Relaxed structures from a DFT study of interstitial H near the interface of amorphous Al2O3 on amorphous In3GaZn2O8

They can include metastable forms and reference structures, such as a clean host or a free molecule. Learned potentials proposed many of the starting structures, and made any amorphous part.

A periodic cell (Al52Ga10HIn30O158Zn20, net moment 1 μB), relaxed in r2SCAN:
271
Lattice="11 0 0 0 11 0 0 0 26.1985" pbc="T T T"
O 7.532 9.477 0.239
O 0.32 10.059 0.2
In 8.201 3.527 0.43
O 5.51 7.157 0.59
In 2.542 3.747 0.657
Zn 6.955 0.249 0.825
Zn 3.591 0.343 0.788
O 9.214 5.192 0.985
Ga 5.711 5.275 1.045
In 3.444 7.458 1.106
In 9.384 9.098 1.091
O 5.962 3.194 1.151
O 1.296 7.729 1.152
O 3.838 5.223 1.414
In 0.086 6.014 1.443
Zn 0.031 2.416 1.643
O 9.162 2.242 1.71
O 3.264 9.67 1.731
O 3.282 2.042 1.909
Zn 1.329 9.715 1.959
O 1.02 3.983 2.268
O 5.845 0.122 2.415
O 9.446 7.486 2.414
O 0.856 0.782 2.554
O 8.85 10.53 2.556
O 6.523 5.642 2.735
Zn 8.456 5.73 2.709
In 5.318 2.124 2.806
O 3.928 7.269 3.159
Zn 4.133 5.212 3.42
Ga 10.316 0.084 3.52
Ga 2.331 1.531 3.466
Zn 8.868 2.743 3.54
O 0.573 6.512 3.62
O 0.242 9.435 3.63
In 4.286 9.456 3.567
O 7.159 1.976 3.929
O 9.446 4.522 4.006
Ga 10.201 7.736 4.13
In 7.267 10.705 4.141
O 4.714 3.548 4.207
O 6.169 8.922 4.167
O 3.567 0.383 4.26
In 0.653 4.436 4.33
Zn 2.314 7.133 4.307
O 10.058 1.522 4.587
In 6.432 6.897 4.57
O 2.655 5.3 4.818
O 1.784 2.583 4.873
O 8.553 7.143 5.023
O 2.967 8.726 5.226
Zn 1.195 9.493 5.37
O 8.877 10.171 5.542
In 6.338 2.887 5.626
O 6.862 5.004 5.672
O 10.87 8.103 5.907
Zn 4.326 0.495 6.04
O 6.359 0.48 5.975
In 8.97 5.02 6.06
In 3.191 3.891 6.155
O 0.113 4.841 6.325
O 5.192 6.963 6.281
In 9.187 1.052 6.455
Zn 1.221 1.58 6.507
O 4.542 2.369 6.599
O 8.171 2.966 6.724
In 8.893 8.433 6.851
O 1.239 10.655 6.858
Zn 0.408 6.574 7.075
In 3.902 8.265 7.141
Zn 5.893 5.503 7.315
O 10.661 1.935 7.523
O 4.317 10.313 7.623
O 2.156 2.861 7.703
O 9.386 6.46 7.658
O 1.807 7.763 7.889
O 7.2 8.767 8.036
In 6.448 10.773 8.001
O 4.208 4.726 8.066
Ga 0.96 9.478 8.215
O 8.379 0.567 8.359
In 4.031 2.574 8.68
In 7.816 2.785 8.819
O 10.203 9.184 8.816
O 5.975 1.729 8.89
O 6.869 4.832 8.91
In 0.431 3.071 9.03
Zn 8.656 5.636 9.243
O 4.388 8.05 9.278
O 9.499 3.889 9.66
Zn 2.334 7.509 9.824
O 1.825 9.695 9.844
In 3.953 10.144 9.856
O 3.264 1.131 9.993
In 4.886 5.22 10.033
In 6.602 8.203 9.972
In 9.319 0.076 10.134
O 6.064 10.253 10.249
O 10.857 1.426 10.391
O 1.865 3.743 10.383
Ga 10.204 8.061 10.354
O 8.554 7.2 10.454
Zn 1.489 0.483 10.629
O 4.685 3.27 10.718
O 0.594 6.937 10.664
O 8.002 1.691 10.844
Zn 6.016 1.667 10.891
O 3.251 6.292 11.071
O 6.064 6.484 11.189
Ga 3.05 2.739 11.518
O 9.897 9.526 11.54
In 9.354 2.979 11.715
In 1.483 5.307 11.835
O 3.733 9.535 12.007
Zn 7.908 6.334 12.151
O 2.177 1.269 12.307
In 4.511 7.491 12.284
O 10.879 4.074 12.436
O 8.012 4.465 12.613
O 6.282 8.593 12.642
O 5.361 1.248 12.658
Zn 5.542 10.361 12.66
O 2.896 4.027 12.863
O 10.094 1.422 13.184
Ga 9.918 8.946 13.294
O 8.698 7.553 13.543
Ga 0.916 1.454 13.559
In 2.452 9.461 13.629
O 0.609 8.374 13.791
O 3.424 7.537 14.009
O 0.969 5.634 14.131
Ga 5.876 2.049 14.184
O 5.717 3.89 14.225
Al 10.98 4.221 14.162
Al 7.564 4.177 14.29
Zn 3.89 4.542 14.305
In 7.104 8.525 14.562
O 1.29 10.95 14.572
O 7.689 2.366 14.668
O 6.253 10.441 14.659
O 0.886 2.838 14.763
O 9.401 9.953 14.824
O 9.449 4.461 15.031
Al 0.731 7.088 14.996
In 9.342 1.085 15.067
O 7.28 5.681 15.357
O 3.072 9.406 15.719
Al 3.631 7.645 15.849
O 5.121 1.587 15.889
O 4.034 5.76 15.88
Al 8.97 5.926 15.943
O 10.165 7.249 15.9
O 5.619 7.683 15.947
Al 5.889 0.023 16.231
O 2.95 3.528 16.317
O 1.915 6.922 16.263
Al 9.748 8.963 16.313
Al 1.801 10.517 16.262
H 7.474 1.577 16.373
Al 5.757 5.85 16.376
Al 1.224 2.638 16.524
O 7.575 0.664 16.747
O 10.339 2.023 16.705
Al 2.341 5.203 16.672
O 8.036 8.64 16.654
O 2.035 1.126 16.892
O 0.264 9.722 16.941
Al 4.475 2.881 16.974
O 0.587 4.302 17.042
O 5.702 4.177 17.219
Al 9.765 3.573 17.399
O 5.438 9.847 17.424
O 8.861 5.141 17.527
Al 6.513 8.287 17.499
O 7.986 2.886 17.869
O 3.846 7.737 17.876
O 6.615 6.413 17.953
Al 7.226 4.479 18.119
O 2.558 10.245 18.235
O 2.511 5.298 18.435
Al 4.043 9.383 18.391
Al 7.83 1.274 18.485
O 4.179 2.016 18.467
Al 2.501 1.119 18.731
Al 0.804 9.621 18.686
O 1.393 2.576 18.798
Al 2.675 6.954 18.946
Al 1.077 4.375 19.088
O 6.411 0.583 19.214
O 10.15 3.479 19.192
O 1.292 7.995 19.157
O 6.774 8.554 19.257
O 10.119 9.098 19.284
O 9.284 0.864 19.369
O 10.996 5.751 19.438
Al 10.852 1.851 19.547
O 0.75 0.219 19.561
Al 7.169 6.824 19.703
O 7.459 4.757 19.872
Al 10.627 7.438 19.909
Al 5.012 1.549 20.011
Al 9.392 5.043 19.961
O 8.883 6.819 20.03
O 4.478 9.364 20.165
Al 6.318 9.984 20.339
Al 9.431 10.338 20.291
O 3.292 0.888 20.424
O 3.38 6.788 20.555
O 1.789 4.319 20.9
O 5.878 6.4 20.863
O 5.885 2.835 20.972
O 7.92 10.226 21.092
O 0.391 1.916 21.28
Al 6.085 4.644 21.327
Al 4.774 7.766 21.32
O 5.501 0.372 21.415
Al 0.909 0.204 21.488
O 2.014 9.823 21.538
Al 3.731 10.478 21.516
O 9.797 4.644 21.634
Al 2.892 5.504 21.649
O 0.102 7.434 21.623
O 10.364 10.418 21.756
O 6.128 8.789 21.967
Al 1.317 3.11 22.102
O 4.313 4.573 22.193
Al 6.469 1.673 22.335
Al 1.644 8.166 22.398
Al 0.06 5.768 22.537
O 3.572 8.303 22.586
O 8.13 2.299 22.698
Al 7.498 9.586 22.687
O 7.133 4.867 22.824
O 1.84 6.314 22.809
O 2.713 2.428 23.009
Al 8.773 4.117 22.986
O 0.586 4.062 23.345
O 3.916 10.918 23.317
O 0.978 0.429 23.433
Al 4.095 3.413 23.52
O 8.924 8.909 23.487
Al 10.395 10.008 23.455
O 6.955 0.089 23.565
O 5.537 2.401 23.689
O 9.747 5.891 23.762
Al 2.602 0.883 23.902
O 0.689 8.81 23.861
O 4.941 6.439 24.021
Al 6.485 5.767 24.232
Al 4.083 7.907 24.216
Al 8.538 1.559 24.285
Al 9.18 7.381 24.433
Al 5.352 10.802 24.368
O 9.792 0.337 24.579
O 9.298 3.365 24.604
O 7.482 7.12 24.839
O 5.329 9.094 24.815
Al 0.026 3.855 24.987
O 3.959 3.395 25.298
O 2.756 8.037 25.341
Al 0.489 0.607 25.389
O 2.304 0.633 25.576
Al 5.64 2.588 25.597
O 6.53 4.604 25.562
Al 0.963 8.401 25.628
O 7.421 1.792 25.654
O 5.141 0.773 25.833
O 10.207 7.769 25.797
Al 6.494 8.222 25.837
O 0.405 2.333 25.868
O 0.986 4.961 25.968

A periodic cell (Al52Ga10HIn30O158Zn20, charge -1), relaxed in r2SCAN:
271
Lattice="11 0 0 0 11 0 0 0 26.1985" pbc="T T T"
O 0.365 10.135 0.203
In 8.304 3.503 0.299
O 7.528 9.439 0.264
In 2.529 3.75 0.604
O 5.569 7.106 0.607
Zn 6.883 0.194 0.831
Zn 3.556 0.377 0.777
O 9.261 5.184 0.98
O 5.956 3.176 1.148
Ga 5.734 5.22 1.052
In 3.492 7.45 1.099
In 9.396 9.148 1.12
O 1.346 7.781 1.183
O 3.851 5.206 1.415
In 0.109 6.073 1.429
Zn 0.029 2.48 1.581
O 9.161 2.266 1.704
O 3.286 9.7 1.728
O 3.291 2.064 1.919
Zn 1.347 9.756 1.957
O 1.039 4.002 2.27
O 9.432 7.503 2.431
O 5.835 0.111 2.463
O 0.854 0.839 2.549
O 8.845 10.556 2.582
Zn 8.467 5.716 2.677
In 5.327 2.131 2.807
O 6.538 5.617 2.756
O 3.948 7.276 3.158
Zn 4.113 5.19 3.411
Ga 10.333 0.137 3.496
Ga 2.329 1.575 3.469
Zn 8.851 2.758 3.522
O 0.577 6.537 3.618
O 0.239 9.476 3.629
In 4.296 9.482 3.562
O 7.156 1.981 3.948
O 9.441 4.527 4.011
Ga 10.19 7.748 4.135
O 4.713 3.542 4.214
O 6.164 8.922 4.198
In 7.269 10.709 4.169
O 3.526 0.389 4.274
In 0.65 4.452 4.311
Zn 2.324 7.144 4.288
O 10.034 1.534 4.602
In 6.429 6.886 4.569
O 2.66 5.31 4.824
O 1.772 2.603 4.892
O 8.546 7.147 5.04
O 2.958 8.737 5.217
Zn 1.191 9.513 5.367
In 6.317 2.888 5.643
O 8.844 10.177 5.588
O 6.859 5.004 5.691
O 10.861 8.119 5.902
Zn 4.288 0.516 6.05
O 6.32 0.492 5.971
In 8.968 5.01 6.066
In 3.155 3.922 6.203
O 0.118 4.867 6.299
O 5.161 6.939 6.265
In 9.191 1.059 6.478
Zn 1.198 1.612 6.531
O 4.51 2.389 6.613
O 8.146 2.959 6.744
In 8.892 8.423 6.867
O 1.19 10.675 6.861
Zn 0.402 6.585 7.072
In 3.901 8.269 7.129
Zn 5.877 5.503 7.331
O 10.635 2.005 7.528
O 4.294 10.311 7.607
O 2.134 2.868 7.736
O 9.386 6.438 7.666
O 1.806 7.771 7.868
O 7.17 8.731 8
In 6.438 10.756 7.978
O 4.188 4.742 8.08
Ga 0.956 9.482 8.216
O 8.375 0.539 8.364
In 4.006 2.566 8.708
O 10.197 9.16 8.787
O 5.97 1.727 8.867
In 7.806 2.781 8.851
O 6.851 4.836 8.919
In 0.405 3.035 9.119
O 4.385 8.05 9.248
Zn 8.659 5.608 9.265
O 9.467 3.86 9.701
Zn 2.313 7.508 9.824
O 1.823 9.659 9.844
In 3.962 10.117 9.886
O 3.263 1.085 9.992
In 6.584 8.194 9.952
In 9.3 0.062 10.149
In 4.854 5.207 10.074
O 6.089 10.246 10.154
Ga 10.188 8.048 10.34
O 10.87 1.348 10.383
O 1.875 3.741 10.395
O 8.528 7.209 10.416
O 0.559 6.896 10.602
Zn 1.509 0.441 10.682
O 4.659 3.247 10.698
Zn 5.995 1.539 10.85
O 7.993 1.659 10.844
O 3.237 6.319 11.069
O 6.042 6.513 11.172
O 9.883 9.512 11.51
Ga 3.043 2.744 11.578
In 9.261 2.937 11.854
In 1.471 5.306 11.861
O 3.732 9.541 12.015
Zn 7.897 6.367 12.153
O 2.109 1.3 12.329
In 4.512 7.486 12.33
O 10.873 4.003 12.413
O 5.304 1.236 12.588
O 7.983 4.507 12.582
O 6.25 8.624 12.679
O 2.94 4.076 12.853
Zn 5.487 10.377 12.893
O 10.016 1.429 13.322
Ga 9.93 8.94 13.292
O 8.688 7.563 13.487
Ga 0.842 1.458 13.617
O 0.637 8.37 13.713
In 2.454 9.479 13.653
O 0.922 5.674 14.006
O 3.4 7.542 14.015
Ga 5.833 2.104 14.096
O 5.685 3.955 14.137
Al 10.962 4.236 14.144
Al 7.53 4.215 14.273
Zn 3.828 4.414 14.438
O 7.649 2.409 14.498
In 7.148 8.577 14.593
O 1.293 10.955 14.579
O 0.964 2.913 14.732
O 6.363 10.512 14.713
O 9.394 9.9 14.79
O 9.445 4.522 15.004
Al 0.766 7.093 14.953
In 9.13 1.078 15.23
O 7.275 5.702 15.338
O 4.932 1.531 15.609
O 3.031 9.383 15.728
O 10.219 7.27 15.842
O 4.051 5.776 15.918
Al 8.959 6.002 15.942
Al 3.642 7.644 15.863
O 5.611 7.7 15.932
O 1.926 6.879 16.235
Al 6.122 0.252 16.328
O 3.034 3.519 16.321
Al 9.739 8.977 16.306
Al 1.797 10.53 16.275
Al 5.773 5.851 16.38
Al 1.242 2.658 16.496
O 8.082 8.385 16.617
O 10.415 2.094 16.67
Al 2.409 5.188 16.721
O 7.956 0.245 16.787
O 2.019 1.139 16.899
Al 4.615 2.74 16.927
O 0.261 9.727 16.946
O 0.657 4.326 17.07
O 5.756 4.146 17.166
H 6.196 1.605 17.399
Al 9.792 3.594 17.405
O 5.491 9.906 17.383
O 8.893 5.183 17.517
Al 6.513 8.319 17.469
O 8.114 2.891 17.818
O 3.849 7.786 17.872
O 6.591 6.402 17.955
Al 7.276 4.432 18.076
O 2.564 10.258 18.244
Al 7.776 1.221 18.275
Al 4.092 9.447 18.346
O 4.141 1.991 18.463
O 2.535 5.327 18.476
Al 2.496 1.135 18.724
Al 0.797 9.627 18.681
O 1.393 2.575 18.843
Al 2.689 6.996 18.941
Al 1.084 4.383 19.086
O 10.184 3.526 19.223
O 1.292 8.009 19.176
O 6.793 8.552 19.241
O 6.483 0.528 19.338
O 10.118 9.11 19.307
O 9.25 0.913 19.365
Al 10.822 1.861 19.536
O 0.016 5.765 19.512
O 0.739 0.216 19.57
Al 7.179 6.819 19.656
O 7.473 4.73 19.854
Al 10.628 7.458 19.937
Al 5.028 1.501 19.954
Al 9.404 5.053 20
O 8.882 6.819 20.058
O 4.51 9.374 20.165
Al 6.367 9.976 20.344
Al 9.428 10.393 20.271
O 3.308 0.869 20.436
O 3.408 6.809 20.543
O 5.9 6.399 20.846
O 5.855 2.838 20.928
O 1.823 4.319 20.894
O 7.957 10.173 21.137
O 0.388 1.917 21.292
Al 6.09 4.65 21.268
Al 4.798 7.777 21.282
Al 0.915 0.205 21.452
O 5.498 0.354 21.491
Al 3.749 10.47 21.527
Al 2.928 5.505 21.614
O 2.027 9.831 21.574
O 9.739 4.68 21.726
O 0.121 7.439 21.654
O 10.377 10.426 21.756
O 6.151 8.749 21.99
Al 1.364 3.096 22.076
Al 6.396 1.716 22.248
O 4.339 4.575 22.186
Al 1.678 8.162 22.404
Al 0.136 5.767 22.551
O 3.615 8.302 22.585
O 8.091 2.137 22.698
Al 7.555 9.478 22.69
O 7.131 4.777 22.795
O 1.915 6.331 22.791
Al 8.69 3.869 22.895
O 2.755 2.396 22.978
O 0.681 4.075 23.31
Al 10.458 9.999 23.448
O 3.903 10.878 23.37
O 0.963 0.428 23.475
Al 4.111 3.404 23.501
O 8.999 8.856 23.502
O 5.551 2.368 23.682
O 7.019 10.942 23.68
Al 2.599 0.883 23.907
O 0.741 8.807 23.888
O 10.146 5.964 24.004
O 5.004 6.409 24.062
Al 8.311 1.189 24.233
Al 6.544 5.71 24.215
Al 4.111 7.861 24.204
Al 5.349 10.735 24.384
O 9.264 3.532 24.545
Al 9.298 7.373 24.491
O 9.77 0.283 24.589
O 7.573 7.055 24.826
O 5.352 9.035 24.838
Al 10.956 4.125 24.9
O 3.985 3.396 25.282
Al 0.453 0.72 25.364
O 2.799 8.03 25.354
O 2.283 0.792 25.598
Al 5.654 2.58 25.596
O 6.562 4.555 25.558
O 7.418 1.748 25.654
Al 1.008 8.45 25.652
O 5.147 0.74 25.841
O 0.323 2.47 25.811
Al 6.543 8.151 25.819
O 10.242 7.841 25.893
O 1.044 5.043 25.981

A periodic cell (Al52Ga10HIn30O158Zn20, charge -1), relaxed in r2SCAN:
271
Lattice="11 0 0 0 11 0 0 0 26.1985" pbc="T T T"
O 7.547 9.47 0.243
O 0.327 10.06 0.21
In 8.242 3.511 0.398
In 2.554 3.746 0.649
O 5.548 7.162 0.633
Zn 6.942 0.231 0.82
Zn 3.597 0.337 0.773
O 9.215 5.172 1.026
Ga 5.733 5.269 1.055
In 3.469 7.452 1.109
In 9.4 9.107 1.081
O 5.969 3.183 1.153
O 1.316 7.731 1.158
O 3.854 5.219 1.42
In 0.079 6.032 1.408
Zn 0.043 2.408 1.632
O 9.175 2.232 1.717
O 3.268 9.675 1.736
O 3.283 2.033 1.907
Zn 1.334 9.718 1.966
O 1.036 3.966 2.264
O 5.85 0.098 2.43
O 9.447 7.484 2.394
O 0.859 0.788 2.579
O 8.848 10.513 2.58
Zn 8.457 5.716 2.742
In 5.326 2.107 2.793
O 6.522 5.635 2.76
O 3.935 7.269 3.167
Zn 4.14 5.193 3.433
Ga 10.315 0.09 3.529
Ga 2.338 1.55 3.479
Zn 8.865 2.718 3.546
O 0.571 6.505 3.592
O 0.236 9.438 3.628
In 4.288 9.465 3.563
O 7.152 1.966 3.937
O 9.438 4.493 4.032
Ga 10.194 7.724 4.108
O 4.715 3.52 4.188
O 6.149 8.936 4.232
In 7.271 10.71 4.172
O 3.571 0.392 4.261
In 0.648 4.439 4.306
Zn 2.307 7.122 4.287
O 10.023 1.496 4.624
In 6.429 6.896 4.587
O 2.659 5.287 4.815
O 1.763 2.584 4.891
O 8.547 7.138 4.991
O 2.916 8.743 5.194
Zn 1.153 9.508 5.391
In 6.294 2.89 5.624
O 8.853 10.186 5.596
O 6.865 5.004 5.676
O 10.85 8.089 5.876
Zn 4.313 0.51 6.043
O 6.352 0.52 5.995
In 8.972 4.943 6.099
In 3.091 3.913 6.234
O 5.096 6.891 6.226
O 0.139 4.874 6.29
In 9.162 1.048 6.534
Zn 1.145 1.624 6.539
O 4.486 2.387 6.602
O 8.08 2.944 6.772
In 8.904 8.402 6.841
O 1.101 10.694 6.87
Zn 0.378 6.582 7.079
In 3.864 8.263 7.08
Zn 5.851 5.479 7.303
O 10.567 2.2 7.414
O 4.303 10.297 7.577
O 9.349 6.401 7.655
O 2.102 2.83 7.779
O 1.768 7.779 7.847
O 7.113 8.734 7.834
O 4.137 4.716 8.041
In 6.457 10.779 7.998
Ga 0.908 9.493 8.229
O 8.383 0.576 8.476
In 3.985 2.507 8.69
O 10.166 9.099 8.727
O 5.947 1.718 8.935
In 7.761 2.812 8.895
O 6.802 4.846 8.898
In 0.312 3.03 9.132
O 4.338 8.002 9.159
Zn 8.622 5.611 9.295
In 6.506 8.112 9.723
O 9.403 3.874 9.768
Zn 2.199 7.515 9.806
O 1.821 9.611 9.843
In 3.972 10.056 9.846
O 3.311 1.01 9.965
In 4.704 5.228 10.006
O 6.098 10.147 10.127
O 10.94 1.22 10.18
O 8.44 7.281 10.344
Ga 10.103 8.106 10.323
In 9.209 0.197 10.368
O 1.723 3.801 10.434
O 0.443 6.924 10.619
Zn 1.564 0.423 10.652
O 4.545 3.27 10.694
Zn 5.866 1.604 10.916
O 7.902 1.785 10.958
O 3.114 6.347 11.047
O 5.907 6.54 11.018
O 9.835 9.539 11.546
Ga 2.928 2.86 11.583
In 1.315 5.372 11.88
O 3.781 9.517 12.008
In 8.993 3.11 12.116
Zn 7.731 6.746 12.134
O 2.1 1.357 12.283
In 4.469 7.454 12.282
O 10.696 4.088 12.543
O 7.786 4.885 12.55
O 5.379 1.168 12.687
O 6.325 8.426 12.685
O 2.864 4.189 12.838
Zn 5.546 10.266 12.851
O 10.03 1.325 13.192
Ga 9.957 9.019 13.352
Ga 0.819 1.441 13.565
O 8.767 7.614 13.571
In 2.522 9.471 13.683
O 0.661 8.418 13.777
O 0.914 5.726 14.031
O 3.458 7.552 14.034
Al 7.239 4.461 14.141
H 7.368 0.669 14.226
Ga 6.217 1.948 14.151
O 7.983 2.866 14.206
O 5.608 3.783 14.23
Al 10.986 4.279 14.256
Zn 3.779 4.341 14.425
In 7.116 8.406 14.646
O 1.378 10.986 14.56
O 0.98 2.892 14.692
O 5.93 10.085 14.795
O 9.428 9.947 14.872
Al 0.757 7.127 15.007
In 9.058 1.119 15.11
O 9.71 4.556 15.43
O 7.297 5.739 15.405
O 3.019 9.357 15.781
O 5.394 1.57 15.89
O 4.059 5.742 15.916
O 10.236 7.311 15.945
Al 3.648 7.622 15.887
O 5.603 7.642 16.036
Al 8.986 6.041 16.1
O 3.073 3.486 16.244
O 1.941 6.857 16.257
Al 1.8 10.534 16.269
Al 6.109 10.982 16.27
Al 1.238 2.612 16.446
Al 9.749 9.008 16.363
Al 5.747 5.854 16.483
O 10.398 2.056 16.602
Al 2.434 5.165 16.722
O 8.079 8.404 16.674
O 7.807 0.327 16.77
O 2.078 1.144 16.887
Al 4.615 2.822 16.903
O 0.284 9.763 16.967
O 0.766 4.272 17.072
Al 9.794 3.644 17.222
O 5.749 4.172 17.241
Al 6.519 8.272 17.549
O 5.493 9.847 17.49
O 8.05 2.882 17.733
O 8.876 5.217 17.685
O 3.841 7.749 17.908
O 6.592 6.404 18.032
Al 7.27 4.423 18.15
Al 7.92 1.227 18.285
O 2.581 10.283 18.27
O 4.243 2.016 18.417
Al 4.059 9.402 18.385
O 2.595 5.285 18.48
Al 2.58 1.156 18.706
Al 0.828 9.636 18.695
O 1.456 2.552 18.873
Al 2.688 6.954 18.972
O 10.21 3.498 19.098
Al 1.112 4.356 19.053
O 6.496 0.644 19.185
O 1.32 8.017 19.18
O 9.311 0.901 19.341
O 6.83 8.554 19.296
O 10.125 9.094 19.268
O 0.062 5.767 19.429
Al 10.872 1.868 19.524
O 0.728 0.196 19.601
Al 7.207 6.818 19.731
O 7.471 4.722 19.904
Al 9.439 5.035 19.876
Al 10.65 7.445 19.908
Al 5.088 1.571 19.955
O 8.92 6.804 20.052
O 4.52 9.382 20.172
Al 6.376 10.034 20.287
Al 9.472 10.378 20.255
O 3.365 0.919 20.396
O 3.408 6.807 20.577
O 1.814 4.334 20.917
O 5.916 6.417 20.903
O 5.879 2.861 20.978
O 7.963 10.236 21.079
O 0.39 1.917 21.29
Al 6.121 4.657 21.325
Al 4.809 7.798 21.317
O 5.562 0.391 21.394
Al 0.911 0.204 21.472
Al 3.782 10.525 21.484
O 9.827 4.636 21.59
O 0.138 7.447 21.622
O 2.066 9.861 21.57
Al 2.919 5.514 21.66
O 10.38 10.403 21.755
O 6.146 8.809 22.01
Al 1.339 3.108 22.084
O 4.338 4.593 22.226
Al 6.484 1.708 22.299
Al 1.682 8.168 22.397
Al 0.086 5.761 22.498
O 3.595 8.28 22.605
O 8.147 2.295 22.686
Al 7.541 9.592 22.662
O 7.163 4.856 22.836
O 1.856 6.313 22.822
O 2.73 2.412 23.005
Al 8.81 4.103 22.952
O 0.605 4.05 23.336
O 3.963 10.928 23.303
Al 10.42 10 23.447
O 0.977 0.424 23.453
Al 4.11 3.4 23.514
O 8.95 8.9 23.49
O 7.018 0.093 23.587
O 5.561 2.393 23.692
O 9.78 5.887 23.739
Al 2.619 0.857 23.884
O 0.718 8.81 23.87
O 4.972 6.434 24.109
Al 6.519 5.753 24.24
Al 4.109 7.902 24.227
Al 8.499 1.489 24.256
Al 9.212 7.37 24.418
Al 5.392 10.798 24.356
O 9.796 0.319 24.584
O 9.312 3.363 24.598
O 5.346 9.097 24.837
O 7.52 7.103 24.856
Al 0.041 3.841 24.966
O 3.974 3.382 25.299
Al 0.5 0.603 25.366
O 2.782 8.039 25.358
O 2.321 0.611 25.563
Al 5.657 2.583 25.597
O 6.559 4.597 25.581
Al 0.988 8.4 25.628
O 7.433 1.781 25.66
O 5.163 0.761 25.835
O 10.235 7.749 25.801
Al 6.516 8.205 25.834
O 0.429 2.326 25.867
O 0.987 4.95 25.967
